Relaxed surfaces of PoZnAs31Al31 (Cm)

Miller indices refer to the conventional cell with roughly a = 16.1 Å, b = 16.1 Å, c = 11.4 Å, beta = 90.0°. A slab's termination, or an adsorbate's site, needn't be the most stable one. Unless it was free, the lattice is the bulk crystal's, which may come from another functional.

A (010) slab (62 Al, 62 As, 2 Po and 2 Zn atoms), relaxed in r2SCAN with the first 63 atoms held:
128
Lattice="11.392 0 0 0.002 16.1158 0 0 0 28.4295" pbc="T T F"
As 2.888 2.047 11.197
As 8.503 2.028 11.174
Al 1.438 4.013 11.185
Al 7.089 4.055 11.224
As 2.852 6.039 11.212
As 8.545 6.047 11.204
Al 1.436 8.054 11.23
Al 7.115 8.056 11.205
As 2.854 10.071 11.213
As 8.54 10.07 11.206
Al 1.429 12.079 11.192
Al 7.099 12.071 11.194
As 2.883 14.075 11.194
As 8.515 14.087 11.169
Al 7.091 16.108 11.231
Po 0.013 0.002 13.22
As 5.693 0.004 13.22
Zn 4.293 2.013 13.22
Al 9.809 2.237 13.22
As 5.692 4.029 13.22
As 0.021 4.073 13.22
Al 4.298 6.028 13.22
Al 9.964 6.063 13.22
As 0.002 8.056 13.22
As 5.695 8.062 13.22
Al 9.962 10.047 13.22
Al 4.275 10.07 13.22
As 0.015 12.042 13.22
As 5.695 12.079 13.22
Al 9.813 13.886 13.22
Al 4.313 14.121 13.22
As 2.888 2.047 15.243
Al 7.089 4.055 15.216
As 2.852 6.039 15.228
As 8.545 6.047 15.236
Al 1.436 8.054 15.21
Al 7.115 8.056 15.236
As 2.854 10.071 15.228
As 8.54 10.07 15.234
Al 1.429 12.079 15.249
Al 7.099 12.071 15.246
As 2.883 14.075 15.246
Al 7.091 16.108 15.209
As 8.503 2.028 15.267
Al 1.438 4.013 15.255
As 8.515 14.087 15.271
Al 1.598 0.026 15.475
As 5.695 0.004 17.249
Al 4.267 2.024 17.25
As 5.697 4.025 17.244
Al 4.291 6.035 17.232
Al 9.968 6.031 17.238
As 11.375 8.054 17.2
Al 9.966 10.084 17.243
As 11.39 12.089 17.248
Al 9.965 2.026 17.257
As 11.389 4.031 17.251
As 5.696 8.062 17.25
Al 4.268 10.082 17.25
As 5.698 12.083 17.255
Al 4.292 14.093 17.268
Al 9.969 14.089 17.262
As 11.376 16.112 17.3
As 2.996 2.027 6.962
As 8.673 2.018 7.005
As 2.978 6.046 7.002
As 8.688 6.049 7.003
As 2.983 10.064 6.999
As 8.693 10.065 7.005
As 2.995 14.095 6.989
As 8.673 14.1 7.001
Al 1.83 0.011 7.596
Al 7.514 0.003 7.673
Al 1.82 4.026 7.653
Al 7.518 4.04 7.67
Al 1.817 8.055 7.671
Al 7.52 8.056 7.667
Al 1.832 12.082 7.655
Al 7.527 12.076 7.66
Al 4.217 2.031 9.117
Al 9.93 2.03 9.119
Al 4.223 6.044 9.13
Al 9.926 6.053 9.133
Al 4.224 10.063 9.126
Al 9.93 10.064 9.135
Al 4.253 14.095 9.109
Al 9.936 14.085 9.111
As 11.351 16.112 9.138
As 5.65 0.008 9.21
As 5.653 4.039 9.203
As 11.35 4.039 9.203
As 5.654 8.056 9.208
As 11.361 8.059 9.232
As 5.656 12.071 9.191
As 11.36 12.079 9.202
Al 1.586 0.027 10.986
Al 1.528 8.093 19.133
As 8.505 2.01 19.24
As 8.471 6.045 19.194
As 8.451 10.076 19.201
As 8.501 14.103 19.233
Al 7.071 -0.001 19.325
As 2.81 2.009 19.263
Al 1.397 4.025 19.308
Al 7.061 4.013 19.316
As 2.843 6.027 19.253
As 2.865 10.097 19.271
Al 1.42 12.068 19.299
As 2.831 14.099 19.27
Al 7.013 8.051 19.384
Al 7.027 12.112 19.37
Al 1.395 16.104 19.369
Al 4.683 2.008 20.792
Al 10.358 1.966 20.785
Al 10.235 5.812 20.773
Al 4.734 6.066 20.807
Zn 4.723 10.074 20.848
Al 10.226 10.318 20.768
Al 4.723 14.076 20.817
Al 10.349 14.144 20.781
As 5.844 4.014 21.445
As 5.844 0.01 21.451
As 0.157 3.959 21.463
As 5.868 8.035 21.508
As 5.877 12.107 21.495
As 0.16 12.161 21.451
As 0.14 16.112 21.497
Po 0.124 8.063 21.628

A (100) slab (62 Al, 62 As, 2 Po and 2 Zn atoms), relaxed in r2SCAN with the first 63 atoms held:
128
Lattice="11.392 0 0 0 16.1187 0 0 0 28.4284" pbc="T T F"
Zn 4.293 0 11.2
As 2.888 2.023 11.166
As 8.503 2.047 11.185
Al 4.267 4.029 11.189
Al 9.965 4.036 11.187
As 8.539 6.045 11.201
As 2.853 6.052 11.2
Al 4.274 8.059 11.201
Al 9.961 8.059 11.224
As 2.853 10.067 11.2
As 8.539 10.073 11.201
Al 4.267 12.089 11.189
Al 9.965 12.082 11.187
As 2.888 14.096 11.166
As 8.503 14.072 11.185
Po 0.013 0 13.211
As 5.693 0 13.209
Al 7.089 1.989 13.22
Al 1.598 2.255 13.187
As 5.695 4.029 13.209
As 11.374 4.079 13.217
Al 7.114 6.044 13.215
Al 1.435 6.069 13.217
As 0.001 8.059 13.214
As 5.694 8.059 13.208
Al 1.435 10.049 13.217
Al 7.114 10.075 13.215
As 11.374 12.039 13.217
As 5.695 12.089 13.209
Al 1.598 13.864 13.187
Al 7.089 14.13 13.22
Al 4.311 0 15.208
As 8.513 2.051 15.242
Al 4.29 4.048 15.236
Al 9.967 4.042 15.24
As 8.544 6.044 15.224
As 2.851 6.051 15.232
Al 4.297 8.059 15.243
Al 9.963 8.059 15.208
As 2.851 10.067 15.232
As 8.544 10.075 15.224
Al 4.29 12.071 15.236
Al 9.967 12.077 15.24
As 8.513 14.068 15.242
As 2.881 2.026 15.254
As 2.881 14.093 15.254
Al 9.811 0 15.443
Al 1.427 2.029 17.25
As 5.696 4.035 17.246
As 11.388 4.028 17.24
Al 7.088 6.063 17.216
As 0.02 8.059 17.198
As 5.691 8.059 17.242
Al 7.088 10.055 17.216
As 5.696 12.083 17.246
As 11.388 12.09 17.24
Al 1.427 14.09 17.25
As 0.013 0 17.287
As 5.693 0 17.25
Al 7.097 2.026 17.258
Al 1.437 6.024 17.258
Al 1.437 10.095 17.258
Al 7.097 14.093 17.258
As 2.711 2.004 7.021
As 8.419 2.031 6.967
As 2.697 6.046 7.008
As 8.406 6.055 6.991
As 2.697 10.072 7.008
As 8.406 10.064 6.991
As 2.711 14.114 7.021
As 8.419 14.088 6.967
Al 9.57 0 7.596
Al 9.568 4.04 7.643
Al 9.568 12.079 7.643
Al 3.902 0 7.7
Al 3.858 4.028 7.667
Al 3.861 8.059 7.666
Al 9.569 8.059 7.666
Al 3.858 12.091 7.667
As 0.041 0 9.149
Al 1.465 2.038 9.141
Al 7.137 2.011 9.076
Al 7.16 6.048 9.115
Al 1.457 6.051 9.132
Al 1.457 10.068 9.132
Al 7.16 10.071 9.115
Al 1.465 14.08 9.141
Al 7.137 14.108 9.076
As 5.763 0 9.203
As 0.027 4.04 9.201
As 5.735 4.041 9.194
As 0.028 8.059 9.227
As 5.733 8.059 9.204
As 0.027 12.079 9.201
As 5.735 12.078 9.194
Al 9.813 0 10.993
Al 9.889 8.059 19.139
As 2.884 2.008 19.242
As 8.571 2.01 19.25
As 8.541 6.025 19.233
As 2.935 6.069 19.214
As 2.935 10.05 19.214
As 8.541 10.093 19.233
As 2.884 14.111 19.242
As 8.571 14.109 19.25
Al 4.315 0 19.323
Al 4.301 4.034 19.308
Al 9.99 4.024 19.298
Al 4.301 12.085 19.308
Al 9.99 12.095 19.298
Al 10.002 0 19.356
Zn 4.425 8.059 19.394
Al 1.158 5.787 20.745
Al 1.158 10.331 20.745
Al 1.023 1.972 20.779
Al 6.699 2.023 20.79
Al 6.692 6.093 20.826
Al 6.692 10.026 20.826
Al 1.023 14.147 20.779
Al 6.699 14.095 20.79
As 5.544 4.039 21.433
As 5.544 12.08 21.433
As 5.55 0 21.454
As 11.241 0 21.49
As 11.212 3.955 21.458
As 11.212 12.164 21.458
As 5.593 8.059 21.605
Po 11.267 8.059 21.617

A (111) slab (62 Al, 62 As, 2 Po and 2 Zn atoms), relaxed in r2SCAN with the first 63 atoms held:
128
Lattice="11.3966 0 0 0.001 16.1147 0 0 0 28.4527" pbc="T T F"
Al 4.292 0 11.204
As 2.887 2.025 11.168
As 8.517 2.052 11.197
Al 4.295 4.047 11.201
Al 9.998 4.041 11.212
As 2.856 6.05 11.204
As 8.546 6.041 11.212
Al 4.276 8.058 11.207
Al 9.966 8.058 11.23
As 2.856 10.066 11.206
As 8.546 10.074 11.201
Al 4.294 12.069 11.191
Al 9.997 12.074 11.173
As 2.886 14.09 11.172
As 8.517 14.063 11.184
Po 11.395 0.011 13.227
Al 7.12 2.006 13.246
Al 1.576 2.27 13.208
As 5.707 4.033 13.22
As 11.379 4.077 13.226
Al 1.418 6.044 13.21
Al 7.134 6.053 13.244
As 5.696 8.058 13.215
As 11.396 8.053 13.223
Al 1.428 10.043 13.216
Al 7.125 10.067 13.214
As 11.382 12.039 13.222
As 5.7 12.081 13.217
Al 1.578 13.882 13.215
Al 7.111 14.101 13.214
As 5.697 16.113 13.216
Al 4.289 0.005 15.232
As 8.519 2.054 15.248
Al 4.292 4.046 15.24
Zn 9.973 4.042 15.248
As 2.846 6.044 15.23
As 8.547 6.039 15.229
Al 9.941 8.037 15.207
Al 4.275 8.051 15.229
As 2.852 10.067 15.23
As 8.546 10.073 15.23
Al 4.292 12.067 15.24
Al 9.973 12.072 15.244
As 8.515 14.06 15.246
As 2.875 2.029 15.264
As 2.881 14.087 15.265
Al 9.783 0.015 15.462
Al 7.116 2.014 17.238
As 5.704 4.028 17.246
As 11.393 4.027 17.242
Al 1.411 6.003 17.241
Al 7.118 6.041 17.202
As 0.012 8.05 17.195
As 5.695 8.057 17.245
Al 1.421 10.077 17.235
Al 7.109 10.076 17.233
As 5.699 12.084 17.248
As 11.396 12.084 17.242
As 0.01 0.003 17.289
Al 1.41 2.05 17.265
Al 1.421 14.091 17.26
Al 7.108 14.092 17.269
As 5.695 16.112 17.254
As 2.719 2.014 7.01
As 8.395 2.041 7.001
As 8.413 6.042 7.013
As 2.703 6.057 7.013
As 8.384 10.046 6.966
As 2.704 10.067 7.023
As 2.72 14.096 7.02
As 8.368 14.107 6.952
Zn 9.537 12.079 7.612
Al 9.506 16.09 7.588
Al 3.857 4.044 7.673
Al 9.559 4.039 7.671
Al 3.876 8.066 7.685
Al 9.535 8.088 7.662
Al 3.876 12.074 7.68
Al 3.874 16.109 7.68
Al 7.168 14.093 9.047
Al 1.442 2.019 9.107
Al 7.136 2.032 9.104
Al 1.45 6.063 9.13
Al 7.166 6.054 9.123
Al 1.43 10.097 9.136
Al 7.198 10.054 9.068
Al 1.423 14.052 9.112
As 0.022 16.108 9.128
As 5.739 -0.001 9.224
As 0.038 4.036 9.206
As 5.732 4.049 9.208
As 0.018 8.064 9.228
As 5.738 8.061 9.233
As 0.004 12.079 9.186
As 5.755 12.068 9.208
Al 9.816 16.112 10.98
Al 9.903 8.046 19.133
As 2.93 6.041 19.213
As 8.576 6.006 19.238
As 2.919 10.074 19.216
As 8.574 10.093 19.25
As 2.897 2.003 19.254
As 8.589 2.013 19.252
Al 4.343 4.007 19.306
Al 10.049 4.008 19.291
Al 4.354 8.056 19.329
Al 4.336 12.101 19.312
Al 10.016 12.101 19.3
As 2.889 14.101 19.256
As 8.588 14.106 19.264
Al 4.329 16.111 19.323
Al 10.021 0.006 19.356
Al 1.047 1.972 20.799
Al 6.733 2.01 20.793
Al 1.161 5.779 20.78
Al 6.718 6.033 20.782
Al 6.711 10.072 20.793
Al 1.149 10.311 20.786
Al 6.726 14.105 20.803
Al 1.038 14.151 20.797
As 5.562 0 21.462
As 11.254 0.003 21.503
As 11.235 3.948 21.495
As 5.56 4.023 21.452
As 5.571 8.053 21.468
As 5.556 12.086 21.454
As 11.231 12.161 21.471
Po 11.276 8.047 21.64
